Relaxed structures: K2NaCoN6O12

One point defect at a time was put into K2NaCoN6O12: N vacancy; K vacancy; Na-on-K antisite. The perfect cell has 44 atoms. Its lattice was held, and the atoms relaxed.

K2NaCoN6O12 (Fm-3), relaxed in r2SCAN:
{"group": "Fm-3", "cell": {"a": 10.173}, "sites": [["Co", "4b", 0, 0, 0.5], ["K", "8c", 0.25, 0.25, 0.25], ["N", "24e", 0, 0, 0.3092], ["Na", "4a", 0, 0, 0], ["O", "48h", 0, 0.248, 0.1048]]}

K2NaCoN6O12 (Fm-3), relaxed in PBEsol:
{"group": "Fm-3", "cell": {"a": 10.203}, "sites": [["Co", "4b", 0, 0, 0.5], ["K", "8c", 0.25, 0.25, 0.25], ["N", "24e", 0, 0, 0.3109], ["Na", "4a", 0, 0, 0], ["O", "48h", 0, 0.1048, 0.2498]]}

A neutral N vacancy in K2NaCoN6O12 (Fm-3), 44-atom cell, spin-polarized, relaxed in r2SCAN:
43
Lattice="0 -5.0864 -5.0864 0 -5.0864 5.0864 -10.1728 0 0" pbc="T T T"
N -5.108 -5.046 -3.15
O -9.116 -5.062 -2.573
O -1.076 -5.101 -2.573
O -6.164 -5.053 -2.515
O -4.033 -5.048 -2.536
K -7.617 -2.503 -2.495
N -0.009 -5.087 -1.951
O -10.132 -7.66 -1.076
O -5.111 -7.565 -1.077
O -10.17 -2.529 -1.076
O -5.138 -2.515 -1.076
N -3.16 -10.159 -0.01
Co -5.106 -10.125 -0.01
O -6.991 -9.93 -0.01
O -2.519 -9.101 -0.01
N -5.098 -8.19 -0.01
N -10.156 -7.037 -0.01
O -7.609 -6.168 -0.01
O -2.564 -6.157 -0.01
N -8.235 -5.102 -0.01
N -1.944 -5.09 -0.01
Co -0.007 -5.094 -0.01
Na -5.093 -5.049 -0.01
O -7.61 -4.036 -0.01
O -2.565 -4.023 -0.01
N -0.001 -3.153 -0.01
N -5.139 -1.887 -0.01
O -2.543 -1.06 -0.01
O -7.72 -0.83 -0.01
Na -0.082 -0.061 -0.01
O -10.132 -7.66 1.056
O -5.111 -7.565 1.056
O -10.17 -2.529 1.056
O -5.138 -2.515 1.055
N -0.009 -5.087 1.931
K -2.577 -7.619 2.537
O -6.164 -5.053 2.494
O -4.033 -5.048 2.515
K -7.617 -2.503 2.474
K -2.577 -2.532 2.529
O -9.116 -5.062 2.553
O -1.076 -5.101 2.553
N -5.108 -5.046 3.129

A neutral N vacancy in K2NaCoN6O12 (Fm-3), 44-atom cell, spin-polarized, relaxed in PBEsol:
43
Lattice="0 -5.1013 -5.1013 0 -5.1013 5.1013 -10.2026 0 0" pbc="T T T"
N -5.121 -5.062 -3.176
O -9.143 -5.072 -2.564
O -4.045 -5.064 -2.559
O -1.079 -5.121 -2.561
O -6.182 -5.064 -2.544
K -7.64 -2.495 -2.478
N -0.008 -5.102 -1.94
O -10.159 -7.664 -1.079
O -5.13 -7.607 -1.08
O 0.001 -2.556 -1.079
O -5.152 -2.505 -1.079
Co -5.118 -10.157 -0.01
N -3.182 -10.187 -0.01
O -6.991 -9.971 -0.01
O -2.539 -9.125 -0.01
N -5.115 -8.233 -0.01
N -10.181 -7.04 -0.01
O -7.649 -6.184 -0.01
O -2.551 -6.178 -0.01
N -8.275 -5.116 -0.01
Na -5.108 -5.067 -0.01
N -1.93 -5.108 -0.01
Co -0.004 -5.11 -0.01
O -7.65 -4.047 -0.01
O -2.554 -4.038 -0.01
N -0.002 -3.182 -0.01
N -5.15 -1.876 -0.01
O -2.564 -1.061 -0.01
O -7.731 -0.832 -0.01
Na -0.088 -0.063 -0.01
O -10.159 -7.664 1.059
O -5.13 -7.607 1.059
O 0.001 -2.556 1.058
O -5.152 -2.505 1.058
N -0.008 -5.102 1.919
K -2.586 -7.642 2.546
O -9.143 -5.072 2.544
O -6.182 -5.064 2.524
O -4.045 -5.064 2.539
O -1.079 -5.121 2.54
K -7.64 -2.495 2.458
K -2.586 -2.541 2.535
N -5.121 -5.062 3.156

A neutral K vacancy in K2NaCoN6O12 (Fm-3), 44-atom cell, spin-polarized, relaxed in r2SCAN:
{"group": "C222", "cell": {"a": 10.173, "b": 10.173, "c": 10.173}, "sites": [["Co", "4k", 0.25, 0.25, 0.2495], ["K", "2b", 0, 0.5, 0], ["K", "2c", 0, 0.5, 0.5], ["K", "2d", 0, 0, 0.5], ["N", "4k", 0.25, 0.25, 0.0582], ["N", "4k", 0.25, 0.25, 0.4418], ["N", "8l", 0.0581, 0.2497, 0.2498], ["N", "8l", 0.2492, 0.4416, 0.2514], ["Na", "4k", 0.25, 0.25, 0.7567], ["O", "8l", 0.0004, 0.2461, 0.6435], ["O", "8l", 0.0029, 0.2538, 0.8535], ["O", "8l", 0.1436, 0.4982, 0.7516], ["O", "8l", 0.1466, 0.0015, 0.7422], ["O", "8l", 0.2357, 0.3541, 0.9989], ["O", "8l", 0.2464, 0.3549, 0.5024]]}

A neutral K vacancy in K2NaCoN6O12 (Fm-3), 44-atom cell, spin-polarized, relaxed in PBEsol:
{"group": "C222", "cell": {"a": 10.203, "b": 10.203, "c": 10.203}, "sites": [["Co", "4k", 0.25, 0.25, 0.2504], ["K", "2b", 0, 0.5, 0], ["K", "2c", 0, 0.5, 0.5], ["K", "2d", 0, 0, 0.5], ["N", "4k", 0.25, 0.25, 0.0608], ["N", "4k", 0.25, 0.25, 0.4406], ["N", "8l", 0.0599, 0.2496, 0.2506], ["N", "8l", 0.2489, 0.4397, 0.2523], ["Na", "4k", 0.25, 0.25, 0.7576], ["O", "8l", 0.0012, 0.2544, 0.8526], ["O", "8l", 0.0017, 0.2451, 0.3573], ["O", "8l", 0.1434, 0.4998, 0.2485], ["O", "8l", 0.1469, 0.0004, 0.2593], ["O", "8l", 0.2327, 0.3536, 0.0015], ["O", "8l", 0.2451, 0.3548, 0.5012]]}

A neutral Na-on-K antisite in K2NaCoN6O12 (Fm-3), 44-atom cell, relaxed in r2SCAN:
{"group": "C222", "cell": {"a": 10.173, "b": 10.173, "c": 10.173}, "sites": [["Co", "4k", 0.25, 0.25, 0.2478], ["K", "2b", 0, 0.5, 0], ["K", "2c", 0, 0.5, 0.5], ["K", "2d", 0, 0, 0.5], ["N", "4k", 0.25, 0.25, 0.0572], ["N", "4k", 0.25, 0.25, 0.4389], ["N", "8l", 0.0591, 0.2496, 0.2478], ["N", "8l", 0.249, 0.0591, 0.2471], ["Na", "2a", 0, 0, 0], ["Na", "4k", 0.25, 0.25, 0.7511], ["O", "8l", 0.0019, 0.2477, 0.8571], ["O", "8l", 0.0022, 0.2508, 0.6474], ["O", "8l", 0.144, 0.0017, 0.7554], ["O", "8l", 0.1463, 0.4976, 0.7509], ["O", "8l", 0.2446, 0.1452, 0.996], ["O", "8l", 0.2486, 0.1452, 0.5001]]}

A neutral Na-on-K antisite in K2NaCoN6O12 (Fm-3), 44-atom cell, relaxed in PBEsol:
{"group": "C222", "cell": {"a": 10.203, "b": 10.203, "c": 10.203}, "sites": [["Co", "4k", 0.25, 0.25, 0.2479], ["K", "2b", 0, 0.5, 0], ["K", "2c", 0, 0.5, 0.5], ["K", "2d", 0, 0, 0.5], ["N", "4k", 0.25, 0.25, 0.059], ["N", "4k", 0.25, 0.25, 0.4372], ["N", "8l", 0.0609, 0.2496, 0.2479], ["N", "8l", 0.249, 0.0609, 0.2473], ["Na", "2a", 0, 0, 0], ["Na", "4k", 0.25, 0.25, 0.7511], ["O", "8l", 0.0001, 0.248, 0.857], ["O", "8l", 0.0004, 0.2507, 0.6474], ["O", "8l", 0.1441, 0.0001, 0.245], ["O", "8l", 0.1463, 0.4994, 0.7509], ["O", "8l", 0.2451, 0.1453, 0.9979], ["O", "8l", 0.2488, 0.1452, 0.4984]]}
